Relaxed surfaces of VSiNi14 (Pmmm)

Miller indices refer to the conventional cell with roughly a = 4.9 Å, b = 5.0 Å, c = 6.9 Å. A slab's termination, or an adsorbate's site, needn't be the most stable one. Unless it was free, the lattice is the bulk crystal's, which may come from another functional.

A (011) slab with H added as an adsorbate (HNi28Si2V2, net moment 14.4 μB), relaxed in r2SCAN with the first 16 atoms held:
33
Lattice="4.9456 0 0 0 8.5188 0 0 0 20.6396" pbc="T T F"
Si 0 1.406 5.99
Ni 2.473 1.466 6.055
Ni 1.214 3.56 6.075
Ni 3.731 3.56 6.075
Ni 0 5.72 6.065
Ni 2.473 5.731 6.077
Ni 1.234 7.85 6.074
Ni 3.712 7.85 6.074
Ni 1.226 0.802 8.047
Ni 3.72 0.802 8.047
V 0 2.93 8.055
Ni 2.473 2.93 8.055
Ni 1.226 5.059 8.063
Ni 3.72 5.059 8.063
Ni 0 7.19 8.055
Ni 2.473 7.19 8.055
Ni 1.233 2.258 10.049
Ni 3.712 2.258 10.049
Ni 0 0.115 10.057
Ni 2.473 0.116 10.102
Si 0 4.419 10.112
Ni 2.473 4.387 10.051
Ni 1.223 6.497 10.081
Ni 3.723 6.497 10.081
Ni 0 1.583 12.038
Ni 1.238 3.695 12.011
Ni 3.708 3.696 12.011
Ni 2.473 5.799 12.042
Ni 2.473 1.571 12.093
Ni 1.253 7.979 12.062
Ni 3.693 7.979 12.061
V 0 5.83 12.292
H 0 7.621 13.108

A (011) slab with H added as an adsorbate (HNi28Si2V2, net moment 13.8 μB), relaxed in r2SCAN with the first 16 atoms held:
33
Lattice="4.9456 0 0 0 8.5188 0 0 0 20.6396" pbc="T T F"
V 0 5.862 5.909
Ni 2.473 1.57 6.027
Ni 0 1.57 6.066
Ni 1.235 3.705 6.115
Ni 3.71 3.705 6.115
Ni 2.473 5.831 6.08
Ni 1.257 7.99 6.097
Ni 3.688 7.99 6.097
Ni 0 0.136 8.061
Ni 2.473 0.136 8.061
Ni 1.226 2.274 8.06
Ni 3.72 2.274 8.06
Si 0 4.396 8.061
Ni 2.473 4.396 8.061
Ni 1.226 6.517 8.063
Ni 3.72 6.517 8.063
Ni 1.231 5.059 10.037
Ni 1.232 0.808 10.098
Ni 3.721 0.817 10.086
V 0.001 2.93 10.127
Ni 2.471 2.936 10.061
Ni 3.716 5.061 10.054
Ni 2.473 7.205 10.079
Ni 4.945 7.201 10.092
Ni 2.494 5.722 12.049
Ni 2.489 1.477 12.076
Ni 1.213 3.545 12.062
Ni 3.727 3.558 12.06
Ni 0.002 5.705 12.067
Ni 1.239 7.875 12.093
Ni 3.714 7.874 12.057
Si 0.013 1.399 12.165
H 1.26 6.426 12.975

A (011) slab with NH2 added as an adsorbate (H2NNi28Si2V2, net moment 14.6 μB), relaxed in r2SCAN with the first 16 atoms held:
35
Lattice="4.9456 0 0 0 8.5188 0 0 0 20.6396" pbc="T T F"
Si 0 1.406 5.99
Ni 2.473 1.466 6.055
Ni 1.214 3.56 6.075
Ni 3.731 3.56 6.075
Ni 0 5.72 6.065
Ni 2.473 5.731 6.077
Ni 1.234 7.85 6.074
Ni 3.712 7.85 6.074
Ni 1.226 0.802 8.047
Ni 3.72 0.802 8.047
V 0 2.93 8.055
Ni 2.473 2.93 8.055
Ni 1.226 5.059 8.063
Ni 3.72 5.059 8.063
Ni 0 7.19 8.055
Ni 2.473 7.19 8.055
Ni 1.243 2.261 10.047
Ni 3.716 2.271 10.045
Ni 2.467 4.386 10.044
Ni 2.498 0.126 10.109
Ni 4.934 0.126 10.061
Si 4.94 4.423 10.104
Ni 1.209 6.503 10.07
Ni 3.722 6.495 10.107
Ni 4.944 1.59 12.029
Ni 1.209 3.709 12.013
Ni 3.706 3.729 12.008
Ni 2.397 5.786 12.01
Ni 1.27 8.016 11.977
Ni 2.481 1.584 12.091
Ni 3.699 7.958 12.156
V 4.926 5.856 12.356
N 4.323 7.07 13.807
H 3.549 6.788 14.402
H 0.023 7.618 14.367

A (011) slab with NH2 added as an adsorbate (H2NNi28Si2V2, net moment 14.7 μB), relaxed in r2SCAN with the first 16 atoms held:
35
Lattice="4.9456 0 0 0 8.5188 0 0 0 20.6396" pbc="T T F"
Si 0 1.406 5.99
Ni 2.473 1.466 6.055
Ni 1.214 3.56 6.075
Ni 3.731 3.56 6.075
Ni 0 5.72 6.065
Ni 2.473 5.731 6.077
Ni 1.234 7.85 6.074
Ni 3.712 7.85 6.074
Ni 1.226 0.802 8.047
Ni 3.72 0.802 8.047
V 0 2.93 8.055
Ni 2.473 2.93 8.055
Ni 1.226 5.059 8.063
Ni 3.72 5.059 8.063
Ni 0 7.19 8.055
Ni 2.473 7.19 8.055
Ni 0 0.13 10.041
Ni 1.238 2.269 10.044
Ni 3.707 2.269 10.044
Ni 2.473 4.39 10.037
Ni 2.473 0.122 10.14
Si 0 4.421 10.088
Ni 1.216 6.502 10.099
Ni 3.73 6.502 10.099
Ni 0 1.63 12.021
Ni 1.226 3.741 12.003
Ni 3.72 3.741 12.003
Ni 2.473 5.807 12.021
Ni 2.473 1.61 12.097
Ni 1.237 8.023 12.067
Ni 3.709 8.023 12.067
V 0 5.833 12.312
N 0 7.206 13.713
H 0.817 7.466 14.263
H 4.128 7.466 14.263
